Relaxed crystal structures

ZrPd (Cmcm), relaxed in r2SCAN:
{"group": "Cmcm", "cell": {"a": 3.369, "b": 10.413, "c": 4.338}, "sites": [["Zr", "4c", 0, 0.1408, 0.25], ["Pd", "4c", 0, 0.4109, 0.25]]}

Zr2Rh (I4/mcm), relaxed in r2SCAN:
{"group": "I4/mcm", "cell": {"a": 6.487, "c": 5.668}, "sites": [["Zr", "8h", 0.1675, 0.6675, 0], ["Rh", "4a", 0, 0, 0.25]]}

Zr4RuRh (I422), relaxed in r2SCAN:
{"group": "I422", "cell": {"a": 6.43, "c": 5.851}, "sites": [["Zr", "8j", 0.1756, 0.6756, 0.25], ["Rh", "2a", 0, 0, 0], ["Ru", "2b", 0, 0, 0.5]]}

Zr6RuSb2 (P-62m), relaxed in r2SCAN:
{"group": "P-62m", "cell": {"a": 7.875, "c": 3.649}, "sites": [["Zr", "3g", 0.2466, 0, 0.5], ["Zr", "3f", 0.5953, 0, 0], ["Ru", "1a", 0, 0, 0], ["Sb", "2d", "1/3", "2/3", 0.5]]}

Zr5Al3 (I4/mcm), relaxed in r2SCAN:
{"group": "I4/mcm", "cell": {"a": 11.116, "c": 5.368}, "sites": [["Zr", "4b", 0, 0.5, 0.25], ["Zr", "16k", 0.0783, 0.2193, 0], ["Al", "4a", 0, 0, 0.25], ["Al", "8h", 0.1636, 0.6636, 0]]}

Zr2Ga (I4/mcm), relaxed in r2SCAN:
{"group": "I4/mcm", "cell": {"a": 6.689, "c": 5.457}, "sites": [["Zr", "8h", 0.154, 0.654, 0], ["Ga", "4a", 0, 0, 0.25]]}

Zr6SnSb (Pm-3), relaxed in r2SCAN:
{"group": "Pm-3", "cell": {"a": 5.623}, "sites": [["Zr", "6f", 0.2487, 0, 0.5], ["Sn", "1a", 0, 0, 0], ["Sb", "1b", 0.5, 0.5, 0.5]]}

Zr3TiRh2 (Fmm2), relaxed in r2SCAN:
{"group": "Fmm2", "cell": {"a": 5.597, "b": 8.844, "c": 9.284}, "sites": [["Ti", "4a", 0, 0, 0.17], ["Zr", "4a", 0, 0, 0.8433], ["Zr", "8c", 0, 0.1696, 0.5057], ["Rh", "8b", 0.25, 0.25, 0.2537]]}
